Relaxed surfaces of Ba2SiH4 (Imm2)

Miller indices refer to the conventional cell with roughly a = 14.4 Å, b = 4.2 Å, c = 4.3 Å. A slab's termination, or an adsorbate's site, needn't be the most stable one. Unless it was free, the lattice is the bulk crystal's, which may come from another functional.

A (310) slab (8 Ba, 16 H and 4 Si atoms), relaxed in r2SCAN+rVV10 with the first 14 atoms held:
28
Lattice="4.3401 0 0 -2.1701 9.568 0 0 0 27.0461" pbc="T T F"
H 1.403 2.244 11.107
H -0.044 8.605 11.089
Ba -0.014 5.979 11.665
Si 2.431 3.048 11.929
Ba -0.014 0.117 12.193
H 1.403 3.851 12.75
H 2.127 7.059 12.769
H -0.044 5.344 14.277
H -0.767 8.552 14.296
Ba -0.014 2.718 14.853
Si 0.261 9.355 15.117
Ba 2.156 6.424 15.381
H 1.403 0.591 15.939
H 2.127 3.798 15.958
H 2.079 2.055 7.932
Ba -0.136 9.005 8.563
Si 2.084 6.304 8.684
Ba -0.103 3.316 8.923
H 0.55 6.263 8.972
H -0.142 0.678 9.553
H 2.308 7.094 10.029
H 0.138 5.309 17.017
H -0.142 2.157 17.493
H 2.72 6.14 18.074
Ba 2.067 9.087 18.123
Si -0.086 6.099 18.362
Ba 2.034 3.398 18.483
H 2.079 0.78 19.114
